Relaxed structures: Pnma YAlO3(110) on R-3c Ga2O3(10-11)

1 cell of YAlO3(110) on 2 of Ga2O3(10-11), with [001] along [1-210]; the film is strained by +3.6% and −3.5% in the plane and +0.5% along its normal. The learned potential PET-MAD placed the film on the substrate, for up to three pairs of terminations. DFT then relaxed up to 6 Å on each side of the interface, with the rest of the substrate held and the rest of the film rigid, and the same atoms of each slab alone.

The interface (18 Al, 36 Ga, 108 O and 18 Y atoms), relaxed in r2SCAN+rVV10:
180
Lattice="4.9855 0 0 0 9.3991 0 0 0 51.84" pbc="T T F"
O 1.039 4.528 6.75
O 3.531 9.228 6.75
Ga 2.547 3.928 7.494
Ga 0.054 8.627 7.494
O 3.785 2.564 7.602
O 1.293 7.264 7.602
Ga 2.792 0.969 7.958
Ga 0.299 5.668 7.958
O 0.962 0.725 8.241
O 3.454 5.424 8.241
O 1.707 3.15 9.056
O 4.2 7.849 9.056
Ga 0.027 2.318 9.155
Ga 2.52 7.018 9.155
O 3.581 0.952 9.721
O 1.088 5.652 9.721
Ga 2.489 4.293 10.304
Ga 4.981 8.993 10.304
O 4.247 3.575 10.496
O 1.755 8.275 10.496
O 0.776 1.322 10.963
O 3.269 6.022 10.963
Ga 2.5 0.604 11.319
Ga 0.008 5.304 11.319
O 1.485 3.942 11.839
O 3.978 8.642 11.839
Ga 0 2.582 12.213
Ga 2.493 7.282 12.213
O 3.249 1.837 12.588
O 0.756 6.537 12.588
O 4.229 4.328 13.027
O 1.736 9.028 13.027
Ga 2.493 3.583 13.403
Ga 0 8.283 13.403
O 0.98 2.238 13.835
O 3.473 6.938 13.835
Ga 2.493 0.894 14.268
Ga 0 5.593 14.268
O 4.229 0.149 14.643
O 1.736 4.848 14.643
O 3.249 2.64 15.082
O 0.756 7.339 15.082
Ga 0 1.895 15.458
Ga 2.493 6.594 15.458
O 1.513 0.55 15.89
O 4.005 5.249 15.89
Ga 2.493 3.905 16.323
Ga 0 8.604 16.323
O 0.756 3.159 16.698
O 3.249 7.859 16.698
O 4.229 0.951 17.137
O 1.736 5.65 17.137
Ga 2.493 0.206 17.513
Ga 0 4.905 17.513
O 3.473 3.561 17.945
O 0.98 8.26 17.945
Ga 0 2.216 18.378
Ga 2.493 6.915 18.378
O 1.736 1.471 18.753
O 4.229 6.17 18.753
O 0.756 3.962 19.192
O 3.249 8.661 19.192
Ga 2.503 3.24 19.571
Ga 4.977 7.9 19.553
O 4.021 1.881 19.983
O 1.5 6.559 20.011
Ga 2.474 0.534 20.39
Ga 0.01 5.205 20.47
O 3.263 4.485 20.82
O 0.725 9.185 20.782
O 1.776 2.296 21.216
O 4.21 6.938 21.248
Ga 0.037 1.542 21.579
Ga 2.463 6.263 21.647
O 3.375 0.213 22.006
O 1.075 4.905 22.152
Ga 2.641 3.438 22.511
Ga 4.911 8.26 22.453
O 4.523 2.976 22.739
O 1.679 7.537 22.884
O 0.491 0.615 23.281
O 3.289 5.204 23.361
Ga 2.306 0.164 23.59
Ga 0.087 4.781 23.778
O 2.521 2.112 24.002
O 3.946 7.903 23.991
Ga 4.376 2.042 24.402
Ga 2.643 6.598 24.487
O 0.95 5.975 25.033
O 4.892 3.64 25.344
O 2.06 8.966 25.378
O 4.285 0.941 25.878
Y 0.036 8.187 25.873
O 3.61 6.231 26.066
Al 0.143 5.207 26.626
Al 2.719 0.445 26.813
O 1.508 4.301 27.441
Y 0.191 2.388 27.46
O 0.583 6.842 27.625
O 1.135 0.181 27.787
O 2.948 1.983 27.808
O 3.609 8.603 27.779
O 4.066 4.473 28.1
Y 2.708 6.465 28.059
Al 2.559 3.59 28.797
Al 0.131 8.281 28.851
O 1.085 2.646 29.542
Y 2.482 0.65 29.698
O 2.209 5.179 29.877
O 4.115 7.023 29.931
O 1.613 7.915 29.927
O 4.668 0.339 30.032
Y 0.013 4.91 30.177
O 3.585 2.886 30.297
Al 0.088 1.973 31.009
Al 2.603 6.675 31.02
O 1.582 1.045 31.714
Y 0.194 8.419 31.84
O 0.509 3.606 32.005
O 3.594 5.448 32.108
O 1.1 6.311 32.09
O 3.001 8.151 32.194
Y 2.687 3.341 32.359
O 4.075 1.313 32.485
Al 2.593 0.375 33.182
Al 0.099 5.076 33.181
O 1.111 8.836 33.877
Y 2.497 6.808 34.003
O 2.183 1.998 34.168
O 4.082 3.84 34.27
O 1.59 4.702 34.255
O 4.676 6.544 34.357
Y 0.005 1.733 34.522
O 3.604 9.105 34.649
Al 2.592 3.467 35.344
Al 0.1 8.167 35.345
O 1.582 7.228 36.041
Y 0.194 5.202 36.167
O 0.509 0.389 36.333
O 3.594 2.231 36.435
O 1.1 3.094 36.417
O 3.001 4.934 36.521
Y 2.687 0.124 36.686
O 4.075 7.495 36.812
Al 0.099 1.859 37.508
Al 2.593 6.557 37.509
O 1.111 5.619 38.204
Y 2.497 3.591 38.33
O 2.183 8.18 38.495
O 4.082 0.623 38.597
O 1.59 1.485 38.582
O 4.676 3.327 38.684
Y 0.005 7.915 38.849
O 3.604 5.888 38.976
Al 2.597 0.244 39.716
Al 0.11 4.958 39.687
O 1.621 4.02 40.377
Y 0.215 2.02 40.474
O 0.508 6.573 40.644
O 3.566 8.373 40.711
O 1.066 9.317 40.763
O 3.033 1.709 40.947
Y 2.683 6.275 40.993
O 4.122 4.268 41.168
Al 0.023 8.044 41.799
Al 2.658 3.355 41.919
O 1.152 2.438 42.567
Y 2.369 0.365 42.812
O 1.5 7.732 42.843
O 2.232 4.973 42.863
O 4.015 6.777 42.878
O 4.506 0.093 42.968
Y 0.041 4.768 43.254
O 3.716 2.788 43.495
Al 0.035 1.656 43.727
Al 2.413 6.592 43.945
O 1.089 0.778 44.779
O 0.904 6.034 44.823
Y 0.11 8.082 44.858
O 3.011 7.801 45.096

The strained slab of Pnma YAlO3(110) alone (18 Al, 54 O and 18 Y atoms), relaxed in r2SCAN+rVV10:
90
Lattice="4.9855 0 0 0 9.3991 0 0 0 33.6" pbc="T T F"
O 2.178 8.539 7.054
O 4.288 0.894 7.336
Y 0.096 8.254 7.275
O 4.102 6.163 7.381
Al 2.782 0.341 8.207
Al 0.169 5.286 8.428
O 1.473 4.158 8.66
Y 0.167 2.173 8.895
O 0.688 6.843 9.188
O 1.18 0.161 9.272
O 2.954 1.963 9.276
Y 2.823 6.57 9.34
O 3.691 8.604 9.311
O 4.039 4.492 9.578
Al 2.532 3.582 10.226
Al 0.184 8.293 10.347
O 1.071 2.671 10.978
Y 2.51 0.665 11.155
O 2.165 5.225 11.202
O 4.126 7.02 11.384
O 1.628 7.96 11.432
O 4.689 0.368 11.495
Y 4.981 4.917 11.676
O 3.574 2.911 11.762
Al 2.597 6.692 12.436
Al 0.097 1.98 12.464
O 1.589 1.049 13.171
Y 0.201 8.423 13.297
O 0.515 3.61 13.462
O 1.107 6.315 13.547
O 3.601 5.452 13.565
O 3.008 8.155 13.651
Y 2.693 3.345 13.816
O 4.081 1.317 13.942
Al 2.599 0.379 14.639
Al 0.105 5.08 14.638
O 1.117 8.84 15.334
Y 2.504 6.812 15.46
O 2.19 2.002 15.625
O 4.088 3.844 15.726
O 1.596 4.706 15.711
O 4.683 6.548 15.814
Y 0.011 1.737 15.979
O 3.611 9.109 16.106
Al 2.599 3.471 16.801
Al 0.106 8.171 16.802
O 1.589 7.231 17.498
Y 0.201 5.206 17.624
O 0.515 0.393 17.789
O 3.601 2.235 17.892
O 1.107 3.098 17.874
O 3.008 4.938 17.978
Y 2.693 0.128 18.143
O 4.081 7.499 18.269
Al 0.105 1.863 18.965
Al 2.599 6.561 18.966
O 1.117 5.623 19.661
Y 2.504 3.595 19.787
O 1.596 1.489 20.038
O 2.19 8.184 19.952
O 4.088 0.627 20.054
O 4.683 3.331 20.141
Y 0.011 7.919 20.306
O 3.611 5.892 20.433
Al 0.116 4.962 21.143
Al 2.603 0.248 21.173
O 1.627 4.024 21.834
Y 0.222 2.024 21.931
O 0.514 6.577 22.101
O 3.573 8.377 22.168
O 1.073 9.321 22.22
O 3.039 1.713 22.404
Y 2.69 6.279 22.45
O 4.128 4.272 22.625
Al 0.03 8.049 23.256
Al 2.664 3.359 23.376
O 1.158 2.442 24.024
Y 2.376 0.369 24.268
O 2.239 4.977 24.32
O 4.021 6.781 24.335
O 1.506 7.736 24.3
O 4.513 0.097 24.425
Y 0.047 4.772 24.711
O 3.722 2.792 24.951
Al 0.041 1.66 25.184
Al 2.419 6.596 25.402
O 1.096 0.782 26.236
O 0.911 6.038 26.28
Y 0.116 8.086 26.315
O 3.017 7.805 26.553

The interface (18 Al, 36 Ga, 108 O and 18 Y atoms), relaxed in r2SCAN+rVV10:
180
Lattice="4.9855 0 0 0 9.3991 0 0 0 51.84" pbc="T T F"
O 1.039 4.528 6.685
O 3.531 9.228 6.685
Ga 2.547 3.928 7.428
Ga 0.054 8.627 7.428
O 3.785 2.564 7.537
O 1.293 7.264 7.537
Ga 2.792 0.969 7.893
Ga 0.299 5.668 7.893
O 0.962 0.725 8.176
O 3.454 5.424 8.176
O 1.707 3.15 8.991
O 4.2 7.849 8.991
Ga 0.027 2.318 9.091
Ga 2.52 7.018 9.091
O 3.581 0.952 9.655
O 1.088 5.652 9.655
Ga 2.489 4.293 10.239
Ga 4.981 8.993 10.239
O 4.247 3.575 10.431
O 1.755 8.275 10.431
O 0.776 1.322 10.898
O 3.269 6.022 10.898
Ga 2.5 0.604 11.254
Ga 0.008 5.304 11.254
O 1.485 3.942 11.774
O 3.978 8.642 11.774
Ga 0 2.582 12.148
Ga 2.493 7.282 12.148
O 3.249 1.837 12.523
O 0.756 6.537 12.523
O 4.229 4.328 12.962
O 1.736 9.028 12.962
Ga 2.493 3.583 13.338
Ga 0 8.283 13.338
O 0.98 2.238 13.77
O 3.473 6.938 13.77
Ga 2.493 0.894 14.203
Ga 0 5.593 14.203
O 4.229 0.149 14.578
O 1.736 4.848 14.578
O 3.249 2.64 15.017
O 0.756 7.339 15.017
Ga 0 1.895 15.393
Ga 2.493 6.594 15.393
O 1.513 0.55 15.825
O 4.005 5.249 15.825
Ga 2.493 3.905 16.258
Ga 0 8.604 16.258
O 0.756 3.159 16.633
O 3.249 7.859 16.633
O 4.229 0.951 17.072
O 1.736 5.65 17.072
Ga 2.493 0.206 17.448
Ga 0 4.905 17.448
O 3.473 3.561 17.881
O 0.98 8.26 17.881
Ga 0 2.216 18.313
Ga 2.493 6.915 18.313
O 1.736 1.471 18.689
O 4.229 6.17 18.689
O 0.756 3.962 19.128
O 3.249 8.661 19.128
Ga 2.484 3.201 19.475
Ga 0.002 7.927 19.523
O 4.015 1.865 19.926
O 1.501 6.58 19.922
Ga 2.495 0.515 20.364
Ga 4.975 5.226 20.368
O 3.254 4.457 20.731
O 0.778 9.157 20.775
O 1.743 2.23 21.15
O 4.194 6.956 21.213
Ga 0.019 1.49 21.532
Ga 2.447 6.231 21.539
O 3.517 0.197 21.974
O 0.999 4.888 21.951
Ga 2.569 3.499 22.337
Ga 4.973 8.162 22.546
O 4.217 2.658 22.831
O 1.658 7.356 22.864
O 0.843 0.448 23.343
O 3.36 5.151 23.305
Ga 2.655 0.03 23.635
Ga 0.146 4.553 23.668
O 1.5 3.153 23.808
O 3.802 7.966 24.048
Ga 2.634 6.527 24.408
Ga 0.054 1.826 24.48
O 1.002 5.651 24.995
O 3.389 1.004 25.104
O 4.58 3.611 25.525
Y 2.436 3.689 25.7
O 1.164 1.652 25.926
O 3.355 5.979 26.033
Al 0.006 5.417 26.657
Al 2.451 0.681 26.76
O 1.374 4.381 27.466
O 0.438 6.914 27.639
O 2.894 2.198 27.736
Y 0.083 2.382 27.703
O 3.442 8.871 27.709
O 1.073 0.291 27.916
Y 2.607 6.743 28.012
O 3.94 4.649 28.133
Al 0.014 8.431 28.688
Al 2.489 3.799 28.909
O 1.081 2.826 29.607
Y 2.4 0.738 29.707
O 2.103 5.39 29.853
O 3.97 7.256 29.895
O 1.466 8.063 29.931
O 4.575 0.578 30.001
Y 4.897 5.171 30.166
O 3.549 3.112 30.291
Al 0.009 2.174 31.023
Al 2.489 6.879 31
O 1.485 1.247 31.703
Y 0.097 8.621 31.829
O 0.411 3.808 31.994
O 3.497 5.65 32.097
O 1.003 6.513 32.078
O 2.904 8.353 32.183
Y 2.59 3.543 32.347
O 3.977 1.515 32.474
Al 2.495 0.577 33.17
Al 0.001 5.278 33.169
O 1.013 9.038 33.866
Y 2.4 7.01 33.992
O 2.086 2.2 34.157
O 1.492 4.904 34.243
O 3.984 4.042 34.258
O 4.579 6.746 34.346
Y 4.893 1.935 34.511
O 3.507 9.307 34.638
Al 2.495 3.669 35.333
Al 0.002 8.369 35.334
O 1.485 7.43 36.029
Y 0.097 5.404 36.156
O 0.411 0.591 36.321
O 3.497 2.433 36.424
O 1.003 3.296 36.406
O 2.904 5.136 36.51
Y 2.59 0.326 36.675
O 3.977 7.697 36.801
Al 0.001 2.061 37.497
Al 2.495 6.759 37.498
O 1.013 5.821 38.193
Y 2.4 3.793 38.319
O 2.086 8.382 38.484
O 3.984 0.825 38.585
O 1.492 1.687 38.57
O 4.579 3.529 38.673
Y 4.893 8.117 38.838
O 3.507 6.09 38.965
Al 2.499 0.46 39.705
Al 0.007 5.17 39.668
O 1.482 4.228 40.297
Y 0.083 2.17 40.456
O 0.416 6.803 40.648
O 1.018 0.097 40.797
O 2.891 1.956 40.836
O 3.524 8.655 40.79
Y 2.586 6.587 40.926
O 3.953 4.526 41.119
Al 2.459 3.589 41.737
Al 0.002 8.315 41.994
O 0.956 2.755 42.429
O 1.968 5.226 42.726
Y 2.401 0.653 42.75
O 3.999 6.982 42.904
O 1.556 7.922 42.987
O 4.568 0.464 43.077
Y 4.802 4.879 43.157
O 3.445 2.973 43.259
Al 2.49 6.652 43.779
Al 0.119 2.028 43.874
O 1.661 1.438 44.66
O 0.149 3.525 44.99
O 2.786 5.638 45.138
Y 2.426 3.491 45.158

The strained slab of Pnma YAlO3(110) alone (18 Al, 54 O and 18 Y atoms), relaxed in r2SCAN+rVV10:
90
Lattice="4.9855 0 0 0 9.3991 0 0 0 33.6" pbc="T T F"
O 2.2 1.701 6.996
Y 2.577 3.841 6.988
O 4.837 3.796 7.155
O 3.347 5.892 7.478
Al 2.498 0.685 8.347
Al 4.878 5.305 8.266
O 1.542 4.376 8.877
Y 0.186 2.46 8.982
O 0.424 6.874 9.056
O 3.438 8.823 9.143
O 0.993 0.357 9.228
O 3.019 2.122 9.396
Y 2.592 6.684 9.384
O 4.033 4.577 9.701
Al 0.004 8.428 10.138
Al 2.531 3.753 10.4
O 1.04 2.817 11.014
Y 2.41 0.754 11.204
O 2.106 5.381 11.301
O 3.976 7.245 11.335
O 1.47 8.08 11.338
O 4.58 0.538 11.477
Y 4.912 5.171 11.679
O 3.514 3.101 11.829
Al 2.495 6.88 12.431
Al 0.001 2.169 12.469
O 1.487 1.249 13.168
Y 0.099 8.623 13.294
O 0.414 3.81 13.459
O 1.005 6.514 13.544
O 3.499 5.652 13.562
O 2.906 8.355 13.648
Y 2.592 3.545 13.813
O 3.98 1.517 13.939
Al 2.497 0.579 14.636
Al 0.003 5.279 14.635
O 1.016 9.04 15.331
Y 2.402 7.011 15.457
O 2.088 2.201 15.622
O 3.986 4.043 15.723
O 1.495 4.905 15.708
O 4.581 6.748 15.811
Y 4.895 1.937 15.976
O 3.509 9.309 16.103
Al 2.497 3.671 16.798
Al 0.004 8.371 16.799
O 1.487 7.431 17.495
Y 0.099 5.406 17.621
O 0.414 0.593 17.786
O 3.499 2.435 17.889
O 1.005 3.298 17.871
O 2.906 5.138 17.975
Y 2.592 0.328 18.14
O 3.98 7.699 18.266
Al 0.003 2.062 18.962
Al 2.497 6.761 18.963
O 1.016 5.823 19.658
Y 2.402 3.795 19.784
O 2.088 8.384 19.949
O 1.495 1.688 20.035
O 3.986 0.827 20.051
O 4.581 3.531 20.138
Y 4.895 8.119 20.303
O 3.509 6.092 20.43
Al 0.01 5.172 21.133
Al 2.501 0.462 21.171
O 1.484 4.23 21.762
Y 0.086 2.171 21.922
O 0.418 6.805 22.113
O 1.02 0.099 22.262
O 2.893 1.958 22.301
O 3.526 8.657 22.255
Y 2.588 6.589 22.391
O 3.955 4.527 22.584
Al 2.461 3.591 23.202
Al 0.005 8.317 23.459
O 0.958 2.757 23.894
Y 2.404 0.654 24.216
O 1.97 5.228 24.191
O 4.002 6.983 24.37
O 4.57 0.465 24.542
O 1.558 7.924 24.452
Y 4.804 4.881 24.622
O 3.448 2.975 24.724
Al 2.493 6.653 25.244
Al 0.121 2.029 25.339
O 1.663 1.44 26.125
O 0.151 3.526 26.456
Y 2.428 3.493 26.623
O 2.788 5.64 26.603
